Relaxed surfaces of Hf6Zr3N (Cmc21)

Miller indices refer to the conventional cell with roughly a = 9.7 Å, b = 16.7 Å, c = 5.1 Å. A slab's termination, or an adsorbate's site, needn't be the most stable one. Unless it was free, the lattice is the bulk crystal's, which may come from another functional.

A (331) slab (48 Hf, 8 N and 24 Zr atoms), relaxed in RPBE with the first 40 atoms held:
80
Lattice="9.7649 0 0 4.8483 17.6712 0 0 0 23.9106" pbc="T T F"
Zr 5.662 2.933 10.026
Hf 8.885 2.945 10.024
Hf 2.392 2.963 10.01
Zr 3.988 8.847 10.032
Hf 7.275 8.838 9.979
Hf 10.527 8.845 10.025
Hf 5.657 14.711 10.011
Hf 8.853 14.701 10.017
Zr 12.126 14.733 9.992
N 7.249 13.142 10.225
Hf 7.27 5.641 10.441
Hf 4.017 5.682 10.422
Zr 10.556 5.69 10.419
Hf 5.66 11.567 10.414
Zr 8.883 11.563 10.403
Hf 12.153 11.565 10.437
Zr 7.267 17.435 10.438
Hf 10.54 17.438 10.398
Hf 13.736 17.439 10.409
N 7.296 3.636 11.452
Hf 0.809 1.575 12.49
Hf 4.005 1.565 12.496
Zr 7.278 1.597 12.471
Hf 2.392 7.498 12.489
Zr 5.662 7.469 12.506
Hf 8.885 7.48 12.503
Zr 3.988 13.382 12.511
Hf 7.275 13.373 12.458
Hf 10.527 13.38 12.504
N 2.401 0.006 12.704
Zr 2.419 4.299 12.917
Hf 5.692 4.302 12.877
Hf 8.888 4.303 12.888
Hf 4.017 10.218 12.901
Hf 7.27 10.176 12.92
Zr 10.556 10.225 12.899
Hf 5.66 16.103 12.894
Zr 8.883 16.098 12.882
Hf 12.153 16.1 12.916
N 7.296 8.171 13.931
N 7.238 8.599 7.62
Hf 7.239 16.088 7.62
Zr 10.536 16.069 7.606
Zr 4.007 4.281 7.661
Hf 7.283 4.3 7.656
Hf 10.515 4.273 7.704
Hf 5.662 10.138 7.668
Hf 8.846 10.13 7.652
Zr 12.126 10.176 7.667
Hf 13.73 16.063 7.659
Zr 0.805 1.038 8.037
Hf 4.015 1.029 8.049
Hf 7.279 1.07 8.02
Zr 8.821 6.998 8.006
Zr 7.256 12.851 8.003
Hf 2.409 6.931 8.061
Hf 5.708 7.001 8.056
Hf 3.95 12.838 8.086
Hf 10.571 12.846 8.065
N 12.141 16.75 9
Hf 5.696 0.325 14.873
Zr 8.887 0.339 14.903
Hf 2.424 0.394 14.881
Hf 3.926 6.142 14.895
Zr 7.297 6.15 14.933
Hf 10.618 6.167 14.862
Hf 8.92 12.035 14.916
Hf 12.146 12.122 14.864
Zr 5.63 12.013 14.969
Zr 12.186 8.904 15.238
Zr 10.583 14.814 15.221
Hf 13.767 14.807 15.199
Hf 7.309 2.923 15.308
Zr 4.019 3.029 15.286
Hf 10.575 3.048 15.256
N 2.377 4.602 15.314
Hf 5.693 8.827 15.258
Hf 8.877 8.846 15.26
Hf 7.269 14.914 15.405
N 7.3 12.952 15.78

A (331) slab (48 Hf, 8 N and 24 Zr atoms), relaxed in RPBE with the first 40 atoms held:
80
Lattice="9.7649 0 0 4.8483 17.6712 0 0 0 23.9106" pbc="T T F"
Zr 4.007 4.281 6.411
Hf 7.283 4.3 6.406
N 7.238 8.599 6.37
Hf 5.662 10.138 6.418
Hf 8.846 10.13 6.402
Zr 12.126 10.176 6.417
Hf 7.239 16.088 6.37
Zr 10.536 16.069 6.356
Hf 13.73 16.063 6.409
Hf 10.515 4.273 6.454
Zr 0.805 1.038 6.787
Hf 4.015 1.029 6.799
Hf 7.279 1.07 6.77
Hf 2.409 6.931 6.811
Hf 5.708 7.001 6.806
Zr 8.821 6.998 6.756
Hf 3.95 12.838 6.836
Hf 10.571 12.846 6.815
Zr 7.256 12.851 6.753
N 12.141 16.75 7.75
Hf 7.275 8.838 8.729
Zr 12.126 14.733 8.742
Zr 5.662 2.933 8.776
Hf 8.885 2.945 8.774
Hf 2.392 2.963 8.76
Zr 3.988 8.847 8.782
Hf 10.527 8.845 8.775
Hf 5.657 14.711 8.761
Hf 8.853 14.701 8.767
N 7.249 13.142 8.975
Hf 10.54 17.438 9.148
Hf 7.27 5.641 9.191
Hf 4.017 5.682 9.172
Zr 10.556 5.69 9.169
Hf 5.66 11.567 9.164
Zr 8.883 11.563 9.153
Hf 12.153 11.565 9.187
Zr 7.267 17.435 9.188
Hf 13.736 17.439 9.159
N 7.296 3.636 10.202
Hf 7.262 13.378 11.19
Hf 0.792 1.569 11.253
Hf 4.025 1.563 11.275
Zr 7.285 1.591 11.251
Zr 5.67 7.438 11.28
Hf 2.394 7.475 11.263
Hf 8.871 7.459 11.259
Zr 4.008 13.328 11.316
Hf 10.52 13.339 11.312
N 2.402 0.02 11.465
Zr 2.432 4.288 11.633
Hf 5.71 4.28 11.691
Hf 8.878 4.294 11.679
Hf 4.002 10.161 11.711
Hf 7.266 10.206 11.708
Zr 10.587 10.151 11.702
Hf 5.675 16.096 11.696
Zr 8.878 16.084 11.696
Hf 12.167 16.081 11.69
N 7.292 8.168 12.675
Hf 5.703 0.314 13.645
Hf 2.428 0.389 13.646
Hf 10.62 6.152 13.616
Zr 8.887 0.323 13.675
Hf 3.927 6.124 13.659
Zr 7.301 6.149 13.715
Hf 8.914 12.021 13.695
Hf 12.147 12.093 13.656
Zr 5.638 12.001 13.759
Hf 10.584 3.037 14.009
Hf 5.703 8.812 14.029
Hf 8.869 8.828 14.022
Zr 12.19 8.871 14.029
Zr 10.597 14.799 14.002
Hf 13.768 14.791 13.978
Hf 7.317 2.915 14.08
Zr 4.016 3.02 14.055
N 2.378 4.587 14.059
Hf 7.269 14.895 14.184
N 7.306 12.937 14.581

A (331) slab (48 Hf, 8 N and 24 Zr atoms), relaxed in RPBE with the first 40 atoms held:
80
Lattice="9.7649 0 0 4.8483 17.6712 0 0 0 23.9106" pbc="T T F"
N 7.3 12.952 6.881
N 2.377 4.602 7.346
Hf 7.269 14.914 7.256
Hf 7.309 2.923 7.352
Zr 4.019 3.029 7.374
Hf 10.575 3.048 7.405
Hf 5.693 8.827 7.402
Hf 8.877 8.846 7.401
Zr 12.186 8.904 7.423
Zr 10.583 14.814 7.44
Hf 13.767 14.807 7.461
Zr 7.297 6.15 7.727
Zr 5.63 12.013 7.691
Hf 8.92 12.035 7.744
Hf 5.696 0.325 7.788
Zr 8.887 0.339 7.757
Hf 2.424 0.394 7.78
Hf 3.926 6.142 7.766
Hf 10.618 6.167 7.798
Hf 12.146 12.122 7.797
N 7.296 8.171 8.729
Zr 2.419 4.299 9.744
Hf 7.27 10.176 9.74
Hf 12.153 16.1 9.745
Hf 5.692 4.302 9.784
Hf 8.888 4.303 9.772
Hf 4.017 10.218 9.759
Zr 10.556 10.225 9.762
Hf 5.66 16.103 9.767
Zr 8.883 16.098 9.778
N 2.401 0.006 9.957
Zr 3.988 13.382 10.149
Hf 0.809 1.575 10.17
Hf 4.005 1.565 10.165
Zr 7.278 1.597 10.189
Hf 2.392 7.498 10.171
Zr 5.662 7.469 10.155
Hf 8.885 7.48 10.157
Hf 7.275 13.373 10.202
Hf 10.527 13.38 10.157
N 7.298 3.639 11.219
Hf 7.285 5.648 12.239
Zr 7.259 17.445 12.22
Hf 4.014 5.707 12.287
Zr 10.553 5.721 12.279
Hf 5.652 11.585 12.28
Zr 8.893 11.591 12.303
Hf 12.15 11.571 12.286
Hf 10.528 17.457 12.302
Hf 13.743 17.455 12.281
N 7.247 13.157 12.425
Hf 2.382 3.011 12.695
Zr 5.673 2.97 12.695
Hf 8.877 2.951 12.685
Hf 7.277 8.821 12.652
Zr 3.981 8.894 12.674
Hf 10.514 8.882 12.685
Hf 5.662 14.729 12.679
Hf 8.825 14.731 12.704
Zr 12.112 14.727 12.67
N 12.138 16.752 13.675
Hf 4.006 1.039 14.627
Zr 0.802 1.052 14.645
Hf 2.413 6.948 14.635
Hf 5.706 7.012 14.616
Hf 3.949 12.853 14.6
Hf 10.568 12.864 14.631
Hf 7.274 1.072 14.672
Zr 8.819 7.018 14.68
Zr 7.246 12.87 14.674
Zr 4.003 4.297 15.045
Hf 7.288 4.312 15.032
Hf 10.509 4.292 14.989
N 7.231 8.609 15.041
Hf 5.667 10.147 15.004
Hf 8.83 10.142 15.021
Zr 12.117 10.188 15.04
Hf 13.717 16.064 15.019
Hf 7.224 16.102 15.054
Zr 10.538 16.075 15.076

A (331) slab with H added as an adsorbate (1 H, 48 Hf, 8 N and 24 Zr atoms), relaxed in RPBE with the first 40 atoms held:
81
Lattice="9.7649 0 0 4.8483 17.6712 0 0 0 23.9106" pbc="T T F"
N 7.3 12.952 6.881
N 2.377 4.602 7.346
Hf 7.269 14.914 7.256
Hf 7.309 2.923 7.352
Zr 4.019 3.029 7.374
Hf 10.575 3.048 7.405
Hf 5.693 8.827 7.402
Hf 8.877 8.846 7.401
Zr 12.186 8.904 7.423
Zr 10.583 14.814 7.44
Hf 13.767 14.807 7.461
Zr 7.297 6.15 7.727
Zr 5.63 12.013 7.691
Hf 8.92 12.035 7.744
Hf 5.696 0.325 7.788
Zr 8.887 0.339 7.757
Hf 2.424 0.394 7.78
Hf 3.926 6.142 7.766
Hf 10.618 6.167 7.798
Hf 12.146 12.122 7.797
N 7.296 8.171 8.729
Zr 2.419 4.299 9.744
Hf 7.27 10.176 9.74
Hf 12.153 16.1 9.745
Hf 5.692 4.302 9.784
Hf 8.888 4.303 9.772
Hf 4.017 10.218 9.759
Zr 10.556 10.225 9.762
Hf 5.66 16.103 9.767
Zr 8.883 16.098 9.778
N 2.401 0.006 9.957
Zr 3.988 13.382 10.149
Hf 0.809 1.575 10.17
Hf 4.005 1.565 10.165
Zr 7.278 1.597 10.189
Hf 2.392 7.498 10.171
Zr 5.662 7.469 10.155
Hf 8.885 7.48 10.157
Hf 7.275 13.373 10.202
Hf 10.527 13.38 10.157
N 7.298 3.639 11.219
Hf 7.283 5.648 12.241
Zr 7.264 17.449 12.221
Hf 4.018 5.706 12.292
Zr 10.554 5.718 12.277
Hf 5.644 11.593 12.263
Zr 8.882 11.583 12.319
Hf 12.143 11.563 12.289
Hf 10.53 17.453 12.305
Hf 13.743 17.458 12.281
N 7.249 13.161 12.421
Hf 2.385 3.01 12.697
Zr 5.674 2.965 12.694
Hf 8.876 2.95 12.687
Hf 7.287 8.825 12.652
Zr 3.995 8.893 12.667
Hf 10.525 8.88 12.687
Hf 5.668 14.738 12.677
Hf 8.829 14.73 12.701
Zr 12.118 14.724 12.665
N 12.14 16.747 13.676
Zr 0.805 1.048 14.643
Hf 4.007 1.036 14.627
Hf 2.416 6.952 14.633
Hf 5.711 7.036 14.62
Hf 3.945 12.847 14.588
Hf 10.551 12.845 14.644
Hf 7.276 1.067 14.675
Zr 8.823 7.015 14.683
Zr 7.211 12.884 14.664
Zr 4.012 4.299 15.045
Hf 7.285 4.314 15.028
Hf 10.512 4.289 14.989
N 7.249 8.62 15.041
Hf 8.867 10.116 15.036
Hf 5.697 10.172 14.996
Zr 12.138 10.169 15.049
Hf 13.718 16.056 15.015
Hf 7.229 16.098 15.058
Zr 10.54 16.056 15.074
H 10.483 11.144 15.969

A (331) slab with H added as an adsorbate (1 H, 48 Hf, 8 N and 24 Zr atoms), relaxed in RPBE with the first 40 atoms held:
81
Lattice="9.7649 0 0 4.8483 17.6712 0 0 0 23.9106" pbc="T T F"
N 7.3 12.952 6.881
N 2.377 4.602 7.346
Hf 7.269 14.914 7.256
Hf 7.309 2.923 7.352
Zr 4.019 3.029 7.374
Hf 10.575 3.048 7.405
Hf 5.693 8.827 7.402
Hf 8.877 8.846 7.401
Zr 12.186 8.904 7.423
Zr 10.583 14.814 7.44
Hf 13.767 14.807 7.461
Zr 7.297 6.15 7.727
Zr 5.63 12.013 7.691
Hf 8.92 12.035 7.744
Hf 5.696 0.325 7.788
Zr 8.887 0.339 7.757
Hf 2.424 0.394 7.78
Hf 3.926 6.142 7.766
Hf 10.618 6.167 7.798
Hf 12.146 12.122 7.797
N 7.296 8.171 8.729
Zr 2.419 4.299 9.744
Hf 7.27 10.176 9.74
Hf 12.153 16.1 9.745
Hf 5.692 4.302 9.784
Hf 8.888 4.303 9.772
Hf 4.017 10.218 9.759
Zr 10.556 10.225 9.762
Hf 5.66 16.103 9.767
Zr 8.883 16.098 9.778
N 2.401 0.006 9.957
Zr 3.988 13.382 10.149
Hf 0.809 1.575 10.17
Hf 4.005 1.565 10.165
Zr 7.278 1.597 10.189
Hf 2.392 7.498 10.171
Zr 5.662 7.469 10.155
Hf 8.885 7.48 10.157
Hf 7.275 13.373 10.202
Hf 10.527 13.38 10.157
N 7.296 3.639 11.219
Hf 7.286 5.649 12.24
Zr 7.258 17.443 12.22
Hf 4.016 5.711 12.292
Zr 10.55 5.716 12.281
Hf 5.666 11.572 12.266
Zr 8.9 11.599 12.304
Hf 12.155 11.583 12.281
Hf 13.744 17.447 12.285
Hf 10.529 17.46 12.303
N 7.254 13.155 12.435
Hf 8.874 2.946 12.684
Hf 2.382 3.01 12.695
Zr 5.671 2.971 12.695
Hf 7.283 8.818 12.654
Zr 3.981 8.904 12.692
Hf 10.518 8.873 12.671
Hf 5.652 14.719 12.671
Hf 8.825 14.735 12.704
Zr 12.1 14.73 12.668
N 12.136 16.753 13.679
Zr 0.803 1.049 14.645
Hf 4.003 1.033 14.626
Hf 2.407 6.937 14.636
Hf 5.706 7.019 14.623
Hf 4.01 12.817 14.627
Hf 10.575 12.878 14.643
Hf 7.278 1.07 14.675
Zr 8.825 7.021 14.681
Zr 7.2 12.852 14.687
Zr 4.003 4.292 15.045
Hf 7.286 4.313 15.029
Hf 10.504 4.284 14.989
N 7.232 8.616 15.042
Hf 8.854 10.139 15.005
Hf 5.708 10.188 15.04
Zr 12.087 10.171 15.005
Hf 13.711 16.047 15.021
Hf 7.214 16.094 15.047
Zr 10.535 16.079 15.076
H 5.572 12.122 15.889

A (331) slab with H added as an adsorbate (1 H, 48 Hf, 8 N and 24 Zr atoms), relaxed in RPBE with the first 40 atoms held:
81
Lattice="9.7649 0 0 4.8483 17.6712 0 0 0 23.9106" pbc="T T F"
N 7.3 12.952 6.881
N 2.377 4.602 7.346
Hf 7.269 14.914 7.256
Hf 7.309 2.923 7.352
Zr 4.019 3.029 7.374
Hf 10.575 3.048 7.405
Hf 5.693 8.827 7.402
Hf 8.877 8.846 7.401
Zr 12.186 8.904 7.423
Zr 10.583 14.814 7.44
Hf 13.767 14.807 7.461
Zr 7.297 6.15 7.727
Zr 5.63 12.013 7.691
Hf 8.92 12.035 7.744
Hf 5.696 0.325 7.788
Zr 8.887 0.339 7.757
Hf 2.424 0.394 7.78
Hf 3.926 6.142 7.766
Hf 10.618 6.167 7.798
Hf 12.146 12.122 7.797
N 7.296 8.171 8.729
Zr 2.419 4.299 9.744
Hf 7.27 10.176 9.74
Hf 12.153 16.1 9.745
Hf 5.692 4.302 9.784
Hf 8.888 4.303 9.772
Hf 4.017 10.218 9.759
Zr 10.556 10.225 9.762
Hf 5.66 16.103 9.767
Zr 8.883 16.098 9.778
N 2.401 0.006 9.957
Zr 3.988 13.382 10.149
Hf 0.809 1.575 10.17
Hf 4.005 1.565 10.165
Zr 7.278 1.597 10.189
Hf 2.392 7.498 10.171
Zr 5.662 7.469 10.155
Hf 8.885 7.48 10.157
Hf 7.275 13.373 10.202
Hf 10.527 13.38 10.157
N 7.299 3.639 11.219
Hf 7.286 5.649 12.24
Zr 7.259 17.443 12.22
Hf 4.017 5.701 12.289
Zr 10.552 5.727 12.285
Hf 5.648 11.591 12.278
Zr 8.879 11.575 12.286
Hf 12.148 11.583 12.279
Hf 10.526 17.447 12.305
Hf 13.742 17.458 12.282
N 7.242 13.153 12.435
Hf 2.382 3.009 12.696
Zr 5.676 2.965 12.694
Hf 8.878 2.951 12.685
Hf 7.268 8.817 12.655
Zr 3.975 8.885 12.66
Hf 10.515 8.892 12.699
Hf 5.662 14.731 12.682
Hf 8.836 14.72 12.695
Zr 12.121 14.725 12.672
N 12.141 16.752 13.677
Zr 0.806 1.047 14.643
Hf 4.007 1.036 14.629
Hf 2.419 6.937 14.636
Hf 5.703 7.016 14.617
Hf 3.94 12.865 14.615
Hf 7.271 1.07 14.673
Zr 8.822 7.024 14.685
Hf 10.5 12.819 14.66
Zr 7.296 12.851 14.686
Zr 4.008 4.291 15.045
Hf 7.29 4.315 15.03
Hf 10.508 4.288 14.99
N 7.231 8.619 15.041
Hf 5.644 10.145 14.987
Zr 12.148 10.17 15.006
Hf 7.237 16.095 15.047
Hf 13.721 16.068 15.017
Hf 8.79 10.186 15.057
Zr 10.546 16.062 15.079
H 8.917 12.125 15.908

A (331) slab with N added as an adsorbate (48 Hf, 9 N and 24 Zr atoms), relaxed in RPBE with the first 40 atoms held:
81
Lattice="9.7649 0 0 4.8483 17.6712 0 0 0 23.9106" pbc="T T F"
N 7.3 12.952 6.881
N 2.377 4.602 7.346
Hf 7.269 14.914 7.256
Hf 7.309 2.923 7.352
Zr 4.019 3.029 7.374
Hf 10.575 3.048 7.405
Hf 5.693 8.827 7.402
Hf 8.877 8.846 7.401
Zr 12.186 8.904 7.423
Zr 10.583 14.814 7.44
Hf 13.767 14.807 7.461
Zr 7.297 6.15 7.727
Zr 5.63 12.013 7.691
Hf 8.92 12.035 7.744
Hf 5.696 0.325 7.788
Zr 8.887 0.339 7.757
Hf 2.424 0.394 7.78
Hf 3.926 6.142 7.766
Hf 10.618 6.167 7.798
Hf 12.146 12.122 7.797
N 7.296 8.171 8.729
Zr 2.419 4.299 9.744
Hf 7.27 10.176 9.74
Hf 12.153 16.1 9.745
Hf 5.692 4.302 9.784
Hf 8.888 4.303 9.772
Hf 4.017 10.218 9.759
Zr 10.556 10.225 9.762
Hf 5.66 16.103 9.767
Zr 8.883 16.098 9.778
N 2.401 0.006 9.957
Zr 3.988 13.382 10.149
Hf 0.809 1.575 10.17
Hf 4.005 1.565 10.165
Zr 7.278 1.597 10.189
Hf 2.392 7.498 10.171
Zr 5.662 7.469 10.155
Hf 8.885 7.48 10.157
Hf 7.275 13.373 10.202
Hf 10.527 13.38 10.157
N 7.296 3.638 11.218
Zr 7.263 17.459 12.223
Hf 7.281 5.641 12.253
Hf 4.018 5.703 12.296
Zr 10.54 5.733 12.296
Hf 5.652 11.584 12.283
Zr 8.887 11.593 12.303
Hf 12.155 11.577 12.285
Hf 10.532 17.44 12.298
Hf 13.751 17.463 12.292
N 7.244 13.159 12.426
Zr 5.689 2.941 12.664
Hf 2.367 3.02 12.691
Hf 8.884 2.954 12.688
Hf 7.275 8.809 12.654
Zr 3.972 8.89 12.676
Hf 10.512 8.892 12.688
Hf 5.663 14.734 12.677
Hf 8.823 14.731 12.704
Zr 12.116 14.729 12.669
N 12.147 16.76 13.688
Hf 2.389 6.975 14.639
Hf 5.698 7.007 14.624
Hf 3.948 12.868 14.6
Hf 10.566 12.863 14.625
Zr 0.805 1.077 14.682
Hf 4.109 1.124 14.691
Hf 7.189 1.101 14.687
Zr 8.826 7.022 14.69
Zr 7.244 12.877 14.676
Hf 7.236 4.242 15.04
Hf 10.511 4.312 14.999
N 7.221 8.609 15.043
Hf 5.659 10.147 15.003
Hf 8.818 10.146 15.019
Zr 12.114 10.2 15.04
Hf 7.224 16.118 15.044
Hf 13.723 16.072 15.023
N 5.656 2.687 15.085
Zr 4.037 4.253 15.052
Zr 10.531 16.057 15.062

A (331) slab with N added as an adsorbate (48 Hf, 9 N and 24 Zr atoms), relaxed in RPBE with the first 40 atoms held:
81
Lattice="9.7649 0 0 4.8483 17.6712 0 0 0 23.9106" pbc="T T F"
N 7.3 12.952 6.881
N 2.377 4.602 7.346
Hf 7.269 14.914 7.256
Hf 7.309 2.923 7.352
Zr 4.019 3.029 7.374
Hf 10.575 3.048 7.405
Hf 5.693 8.827 7.402
Hf 8.877 8.846 7.401
Zr 12.186 8.904 7.423
Zr 10.583 14.814 7.44
Hf 13.767 14.807 7.461
Zr 7.297 6.15 7.727
Zr 5.63 12.013 7.691
Hf 8.92 12.035 7.744
Hf 5.696 0.325 7.788
Zr 8.887 0.339 7.757
Hf 2.424 0.394 7.78
Hf 3.926 6.142 7.766
Hf 10.618 6.167 7.798
Hf 12.146 12.122 7.797
N 7.296 8.171 8.729
Zr 2.419 4.299 9.744
Hf 7.27 10.176 9.74
Hf 12.153 16.1 9.745
Hf 5.692 4.302 9.784
Hf 8.888 4.303 9.772
Hf 4.017 10.218 9.759
Zr 10.556 10.225 9.762
Hf 5.66 16.103 9.767
Zr 8.883 16.098 9.778
N 2.401 0.006 9.957
Zr 3.988 13.382 10.149
Hf 0.809 1.575 10.17
Hf 4.005 1.565 10.165
Zr 7.278 1.597 10.189
Hf 2.392 7.498 10.171
Zr 5.662 7.469 10.155
Hf 8.885 7.48 10.157
Hf 7.275 13.373 10.202
Hf 10.527 13.38 10.157
N 7.297 3.639 11.218
Hf 7.29 5.645 12.241
Zr 7.254 17.445 12.225
Hf 4.016 5.709 12.288
Zr 10.551 5.722 12.277
Hf 5.669 11.554 12.264
Zr 8.899 11.59 12.331
Hf 12.156 11.573 12.294
Hf 13.735 17.447 12.291
Hf 10.515 17.471 12.31
N 7.232 13.154 12.44
Hf 5.633 14.717 12.648
Hf 8.875 2.945 12.685
Hf 2.389 3.01 12.696
Zr 5.674 2.978 12.704
Hf 7.29 8.813 12.651
Zr 3.982 8.889 12.672
Hf 10.525 8.882 12.682
Hf 8.815 14.743 12.696
Zr 12.073 14.744 12.68
N 12.117 16.773 13.693
Zr 0.784 1.058 14.631
Hf 3.999 1.065 14.631
Hf 2.417 6.949 14.639
Hf 5.713 7.011 14.62
Hf 4.046 12.894 14.644
Hf 7.263 1.073 14.687
Zr 8.828 7.017 14.686
Zr 7.201 12.93 14.678
Hf 10.583 12.868 14.661
Hf 7.294 4.315 15.035
Hf 10.51 4.297 14.987
N 7.239 8.605 15.041
Hf 5.682 10.148 14.985
Hf 8.848 10.127 15.027
Zr 12.126 10.181 15.037
N 5.582 14.491 15.047
Hf 13.711 15.999 14.999
Zr 4.003 4.308 15.05
Hf 7.146 16.048 15.05
Zr 10.499 16.087 15.079

A (331) slab (60 Hf, 10 N and 30 Zr atoms), relaxed in r2SCAN with the first 40 atoms held:
100
Lattice="9.6735 0 0 4.7853 17.5072 0 0 0 26.2954" pbc="T T F"
N 7.209 3.615 11.421
Zr 7.187 1.59 12.436
Hf 7.174 13.253 12.416
Hf 0.782 1.563 12.45
Hf 3.949 1.555 12.455
Hf 2.344 7.444 12.452
Zr 5.58 7.408 12.47
Hf 8.776 7.419 12.465
Zr 3.918 13.273 12.478
Hf 10.4 13.27 12.471
N 2.361 0.016 12.665
Hf 5.622 4.267 12.831
Hf 8.788 4.267 12.84
Hf 5.58 15.962 12.849
Zr 8.776 15.96 12.837
Zr 2.384 4.27 12.871
Hf 3.956 10.139 12.859
Hf 7.182 10.084 12.874
Zr 10.438 10.148 12.858
Hf 12.012 15.965 12.877
N 7.209 8.105 13.879
Hf 2.389 0.236 14.874
Hf 5.615 0.253 14.929
Zr 8.806 0.256 14.936
Hf 3.949 6.045 14.913
Zr 7.187 6.08 14.894
Hf 10.456 6.053 14.909
Zr 5.58 11.898 14.928
Hf 8.776 11.909 14.923
Hf 12.017 11.934 14.91
N 2.361 4.506 15.123
Zr 3.991 2.943 15.295
Hf 7.227 2.948 15.335
Hf 10.468 2.945 15.307
Hf 5.622 8.757 15.289
Hf 8.788 8.758 15.298
Zr 12.057 8.76 15.329
Hf 7.182 14.574 15.332
Zr 10.438 14.638 15.316
Hf 13.63 14.63 15.317
Zr 3.931 4.292 7.612
Hf 7.199 4.294 7.649
Zr 11.968 10.126 7.619
Hf 7.121 15.981 7.612
Zr 10.397 15.953 7.599
Hf 10.394 4.283 7.687
N 7.131 8.546 7.652
Hf 5.582 10.07 7.68
Hf 8.712 10.069 7.655
Hf 13.554 15.938 7.671
Zr 0.787 1.066 8.011
Hf 3.955 1.051 8.037
Hf 7.187 1.071 8.016
Hf 2.379 6.907 8.026
Zr 8.72 6.964 7.977
Zr 7.151 12.748 7.979
Hf 5.627 6.953 8.059
Hf 3.867 12.744 8.08
Hf 10.451 12.761 8.05
N 11.992 16.613 8.998
Hf 8.708 14.597 9.945
Hf 8.776 2.94 9.978
Hf 2.335 2.982 9.96
Zr 5.592 2.96 9.966
Hf 7.182 8.746 9.997
Zr 3.913 8.818 9.983
Hf 10.388 8.804 9.963
Hf 5.574 14.595 9.965
Zr 11.964 14.606 10.006
N 7.144 13.038 10.205
Hf 7.202 5.6 10.427
Hf 3.954 5.658 10.376
Zr 10.434 5.675 10.385
Hf 5.579 11.477 10.398
Zr 8.776 11.481 10.373
Hf 12.005 11.462 10.398
Zr 7.16 17.281 10.427
Hf 10.396 17.29 10.374
Hf 13.586 17.285 10.396
N 7.2 12.591 16.324
Hf 5.621 4.806 17.293
Zr 8.791 4.817 17.335
Hf 2.393 4.885 17.281
Hf 3.871 10.575 17.303
Zr 7.207 10.584 17.339
Hf 10.493 10.602 17.263
Hf 8.818 16.403 17.302
Hf 12.006 16.512 17.271
Zr 5.544 16.378 17.362
Zr 5.675 1.666 17.634
Hf 8.83 1.659 17.603
Hf 10.458 7.506 17.645
Hf 8.769 13.25 17.65
Zr 12.055 13.313 17.639
Hf 7.225 7.382 17.706
Zr 3.969 7.483 17.689
N 12.003 9.05 17.696
Hf 5.624 13.23 17.655
Hf 2.387 1.777 17.797
N 7.211 17.338 18.108

A (061) slab (60 Hf, 10 N and 30 Zr atoms), relaxed in r2SCAN with the first 40 atoms held:
100
Lattice="9.7248 0 0 -4.8624 17.4859 0 0 0 26.2468" pbc="T T F"
Hf 0 5.813 10.927
Zr -1.599 11.626 10.941
Zr 1.599 11.626 10.941
Zr 4.862 11.665 10.934
Hf 0 17.449 10.906
Hf 3.264 5.77 10.955
Hf 6.461 5.77 10.955
Hf -3.254 17.473 10.958
Hf 3.254 17.473 10.958
N 4.862 4.24 11.143
Hf -1.598 8.477 11.336
Hf 1.598 8.477 11.336
Zr 0 2.667 11.403
Zr 3.264 2.652 11.366
Zr 6.461 2.652 11.366
Hf 4.862 8.477 11.387
Hf -3.254 14.333 11.372
Hf 0 14.276 11.381
Hf 3.254 14.333 11.372
N 0 12.301 12.396
Hf 1.609 4.482 13.406
Hf 4.862 4.459 13.354
Hf 8.116 4.482 13.406
Hf 0 10.309 13.375
Hf 3.264 10.266 13.403
Hf 6.461 10.266 13.403
Zr -1.599 16.121 13.389
Zr 1.599 16.121 13.389
Zr 4.862 16.16 13.382
N 4.862 8.735 13.592
Hf 1.609 1.342 13.82
Hf 4.862 1.286 13.829
Hf 8.116 1.342 13.82
Zr 3.264 7.147 13.814
Zr 6.461 7.147 13.814
Hf -1.598 12.973 13.784
Hf 1.598 12.973 13.784
Hf 4.862 12.973 13.835
Zr 0 7.162 13.851
N 0 16.796 14.844
N 0 3.034 8.274
Hf 0 1.076 8.52
Hf 3.291 1.235 8.629
Hf 6.434 1.235 8.629
Zr 4.862 7.148 8.555
Zr -1.593 7.156 8.572
Zr 1.593 7.156 8.572
Hf -3.231 12.919 8.647
Hf 3.231 12.919 8.647
Hf 0 12.971 8.592
N 0 17.255 8.59
Hf 4.862 3.928 8.992
Hf 1.642 4.01 8.959
Hf 8.082 4.01 8.959
Hf 3.282 9.74 9.028
Hf 6.442 9.74 9.028
Hf 0 9.764 8.978
Zr 4.862 15.461 9.024
Zr -1.562 15.616 8.988
Zr 1.562 15.616 8.988
N 0 7.801 9.964
Zr 3.266 3.126 15.826
Zr 6.459 3.126 15.826
Zr 0 3.156 15.792
Hf 4.862 8.971 15.8
Hf 0 14.801 15.825
Hf -1.628 8.955 15.864
Hf 1.628 8.955 15.864
Hf -3.254 14.763 15.852
Hf 3.254 14.763 15.852
N 4.862 13.246 16.039
Hf 4.862 17.459 16.235
Hf -1.603 5.799 16.313
Hf 1.603 5.799 16.313
Hf 4.862 5.789 16.267
Zr 0 11.619 16.335
Zr 3.268 11.634 16.289
Zr 6.457 11.634 16.289
Hf -1.591 17.44 16.273
Hf 1.591 17.44 16.273
N 4.862 3.812 17.274
Hf 1.534 1.805 18.194
Hf 4.862 1.835 18.234
Hf 8.191 1.805 18.194
Zr 0 7.715 18.183
Zr 3.231 7.689 18.181
Zr 6.494 7.689 18.181
Hf -1.566 13.531 18.201
Hf 1.566 13.531 18.201
Hf 4.862 13.52 18.199
N 0 0.281 18.577
Hf 0 4.468 18.555
Hf 3.282 4.455 18.597
Hf 6.443 4.455 18.597
Hf -1.632 10.312 18.591
Hf 1.632 10.312 18.591
Hf 4.862 10.287 18.592
Zr -3.282 16.183 18.617
Zr 3.282 16.183 18.617
Zr 0 16.093 18.695
